Relaxed crystal structures

NaNbSe2 (P63/mmc), relaxed in r2SCAN+rVV10:
{"group": "P6_3/mmc", "cell": {"a": 3.549, "c": 14.773}, "sites": [["Na", "2a", 0, 0, 0], ["Nb", "2b", 0, 0, 0.25], ["Se", "4f", "1/3", "2/3", 0.1389]]}

KNbSe2 (P63/mmc), relaxed in r2SCAN+rVV10:
{"group": "P6_3/mmc", "cell": {"a": 3.593, "c": 16.168}, "sites": [["K", "2a", 0, 0, 0], ["Nb", "2b", 0, 0, 0.25], ["Se", "4f", "1/3", "2/3", 0.1495]]}

RbNbSe2 (P63/mmc), relaxed in r2SCAN+rVV10:
{"group": "P6_3/mmc", "cell": {"a": 3.611, "c": 16.795}, "sites": [["Rb", "2a", 0, 0, 0], ["Nb", "2b", 0, 0, 0.25], ["Se", "4f", "1/3", "2/3", 0.1537]]}

LiNbSe2 (P63/mmc), relaxed in r2SCAN+rVV10:
{"group": "P6_3/mmc", "cell": {"a": 3.509, "c": 13.477}, "sites": [["Li", "2a", 0, 0, 0], ["Nb", "2b", 0, 0, 0.25], ["Se", "4f", "1/3", "2/3", 0.1269]]}

KNbSe2 (R3m), relaxed in r2SCAN+rVV10:
{"group": "R3m", "cell": {"a": 3.601, "c": 24.111}, "sites": [["K", "3a", 0, 0, 0.5], ["Nb", "3a", 0, 0, 0.3323], ["Se", "3a", 0, 0, 0.0663], ["Se", "3a", 0, 0, 0.9319]]}

KNbSe2 (P21/m), relaxed in r2SCAN+rVV10:
{"group": "P2_1/m", "cell": {"a": 6.426, "b": 3.663, "c": 8.149, "beta": 106.53}, "sites": [["K", "2e", 0.7179, 0.25, 0.4876], ["Nb", "2e", 0.1899, 0.25, -0.004], ["Se", "2e", 0.9865, 0.25, 0.2292], ["Se", "2e", 0.5259, 0.25, 0.8289]]}

KNbSe2 (Cm), relaxed in r2SCAN+rVV10:
{"group": "Cm", "cell": {"a": 6.489, "b": 11.251, "c": 8.05, "beta": 105.57}, "sites": [["K", "2a", 0.5, 0, 0.5], ["K", "4b", 0.5282, 0.3232, 0.492], ["Nb", "2a", 0.9557, 0, 0.0023], ["Nb", "4b", 0.552, 0.1342, 0.0003], ["Se", "2a", 0.7634, 0, 0.238], ["Se", "4b", 0.7476, 0.3334, 0.1814], ["Se", "2a", 0.2722, 0, 0.8002], ["Se", "4b", 0.794, 0.1709, 0.7999]]}
